Relaxed structures from a DFT study of a free-standing (100) film of 6 cation layers cut from monoclinic (P21/c) ZrO2; at -1.5% biaxial strain, bare

They can include metastable forms, forms that only their symmetry keeps from distorting, and reference structures, such as a clean host or a free molecule. Many lattices were held, and may come from another functional. Learned potentials proposed many of the starting structures, and made any amorphous part.

A bulk crystal (ZrO2), relaxed in r2SCAN+rVV10 with the lattice of the film's plane held:
{"group": "P2_1/c", "cell": {"a": 5.181, "b": 5.155, "c": 5.212, "beta": 98.98}, "sites": [["O", "4e", 0.0787, 0.6469, 0.3267], ["O", "4e", 0.4493, 0.2417, 0.4836], ["Zr", "4e", 0.2755, 0.539, 0.7091]]}

A film (24 O and 12 Zr atoms), relaxed in r2SCAN+rVV10:
36
Lattice="5.1551 0 0 0 5.2119 0 0 0 28.5" pbc="T T F"
O 0.855 1.213 6.997
O 1.678 3.818 6.997
Zr 2.212 0.227 8.02
Zr 0.32 2.833 8.02
O 3.779 1.525 8.821
O 3.909 4.132 8.821
O 1.293 1.651 9.47
O 1.239 4.257 9.47
Zr 4.887 0.309 10.275
Zr 2.8 2.915 10.275
O 4.359 2.118 11.293
O 3.328 4.724 11.294
O 0.739 0.21 12.089
O 1.79 2.816 12.088
Zr 0.194 2.028 13.104
Zr 2.336 4.633 13.104
O 3.799 0.709 13.986
O 3.886 3.315 13.986
O 1.308 0.803 14.514
O 1.222 3.409 14.514
Zr 2.772 2.091 15.396
Zr 4.914 4.697 15.396
O 4.368 1.301 16.412
O 3.318 3.906 16.412
O 1.782 1.998 17.206
O 0.75 4.604 17.207
Zr 0.223 1.203 18.225
Zr 2.311 3.809 18.225
O 3.871 2.466 19.03
O 3.817 5.072 19.031
O 1.202 2.593 19.679
O 1.332 5.199 19.679
Zr 2.899 1.285 20.48
Zr 4.791 3.892 20.48
O 4.257 0.3 21.503
O 3.433 2.906 21.503

A film (24 O and 12 Zr atoms), relaxed in r2SCAN+rVV10:
36
Lattice="5.1551 0 0 0 5.2119 0 0 0 28.5" pbc="T T F"
O 1.658 1.897 6.981
O 0.943 4.503 6.982
Zr 2.248 0.337 8.029
Zr 0.353 2.943 8.029
O 3.926 1.594 8.813
O 3.83 4.2 8.813
O 1.349 1.577 9.492
O 1.252 4.183 9.492
Zr 4.921 0.311 10.285
Zr 2.834 2.917 10.285
O 4.39 2.103 11.312
O 3.367 4.708 11.313
O 0.778 0.196 12.098
O 1.823 2.802 12.098
Zr 0.232 2.007 13.119
Zr 2.369 4.613 13.119
O 3.836 0.685 14.001
O 3.92 3.291 14.001
O 1.343 0.778 14.528
O 1.259 3.384 14.529
Zr 2.808 2.063 15.411
Zr 4.948 4.669 15.411
O 4.402 1.27 16.428
O 3.354 3.876 16.429
O 1.813 1.966 17.22
O 0.785 4.572 17.22
Zr 0.255 1.167 18.24
Zr 2.342 3.772 18.24
O 3.902 2.429 19.045
O 3.85 5.035 19.045
O 1.233 2.554 19.694
O 1.364 5.16 19.695
Zr 2.93 1.245 20.495
Zr 4.822 3.851 20.495
O 4.286 0.259 21.519
O 3.464 2.866 21.518
